Relaxed crystal structures

Cs2NaMoCl6 (Fm-3m), relaxed in r2SCAN+rVV10:
{"group": "Fm-3m", "cell": {"a": 10.344}, "sites": [["Cs", "8c", 0.25, 0.25, 0.25], ["Na", "4a", 0, 0, 0], ["Mo", "4b", 0.5, 0.5, 0.5], ["Cl", "24e", 0.2629, 0, 0]]}

Cs2NaCuCl6 (Fm-3m), relaxed in r2SCAN+rVV10:
{"group": "Fm-3m", "cell": {"a": 10.191}, "sites": [["Cs", "8c", 0.25, 0.25, 0.25], ["Na", "4a", 0, 0, 0], ["Cu", "4b", 0.5, 0.5, 0.5], ["Cl", "24e", 0.2689, 0, 0]]}

Cs2NaAgCl6 (Fm-3m), relaxed in HSE06:
{"group": "Fm-3m", "cell": {"a": 10.577}, "sites": [["Cs", "8c", 0.25, 0.25, 0.25], ["Na", "4a", 0, 0, 0], ["Ag", "4b", 0.5, 0.5, 0.5], ["Cl", "24e", 0.2643, 0, 0]]}

Cs2NaAgCl6 (I4/mmm), no spin, relaxed in r2SCAN+rVV10:
{"group": "I4/mmm", "cell": {"a": 7.195, "c": 11.023}, "sites": [["Cs", "4d", 0, 0.5, 0.25], ["Na", "2b", 0, 0, 0.5], ["Ag", "2a", 0, 0, 0], ["Cl", "8h", 0.2299, 0.2299, 0], ["Cl", "4e", 0, 0, 0.2649]]}

Na2ReCl6 (Fm-3m), relaxed in r2SCAN+rVV10:
{"group": "Fm-3m", "cell": {"a": 9.553}, "sites": [["Na", "8c", 0.25, 0.25, 0.25], ["Re", "4a", 0, 0, 0], ["Cl", "24e", 0.2459, 0, 0]]}

Cs2NaPbCl6 (Fm-3m), relaxed in r2SCAN+rVV10:
{"group": "Fm-3m", "cell": {"a": 10.718}, "sites": [["Cs", "8c", 0.25, 0.25, 0.25], ["Na", "4a", 0, 0, 0], ["Pb", "4b", 0.5, 0.5, 0.5], ["Cl", "24e", 0.2504, 0, 0]]}

Rb2NaNiCl6 (Fm-3m), relaxed in r2SCAN+rVV10:
{"group": "Fm-3m", "cell": {"a": 9.951}, "sites": [["Rb", "8c", 0.25, 0.25, 0.25], ["Na", "4a", 0, 0, 0], ["Ni", "4b", 0.5, 0.5, 0.5], ["Cl", "24e", 0.2684, 0, 0]]}

NaTl2FeCl6 (Fm-3m), relaxed in r2SCAN+rVV10:
{"group": "Fm-3m", "cell": {"a": 10.011}, "sites": [["Tl", "8c", 0.25, 0.25, 0.25], ["Na", "4a", 0, 0, 0], ["Fe", "4b", 0.5, 0.5, 0.5], ["Cl", "24e", 0.2635, 0, 0]]}

K2NaCuCl6 (Fm-3m), relaxed in r2SCAN+rVV10:
{"group": "Fm-3m", "cell": {"a": 9.927}, "sites": [["K", "8c", 0.25, 0.25, 0.25], ["Na", "4a", 0, 0, 0], ["Cu", "4b", 0.5, 0.5, 0.5], ["Cl", "24e", 0.2656, 0, 0]]}

Rb2NaCuCl6 (Fm-3m), relaxed in HSE06:
{"group": "Fm-3m", "cell": {"a": 10.196}, "sites": [["Rb", "8c", 0.25, 0.25, 0.25], ["Na", "4a", 0, 0, 0], ["Cu", "4b", 0.5, 0.5, 0.5], ["Cl", "24e", 0.27, 0, 0]]}
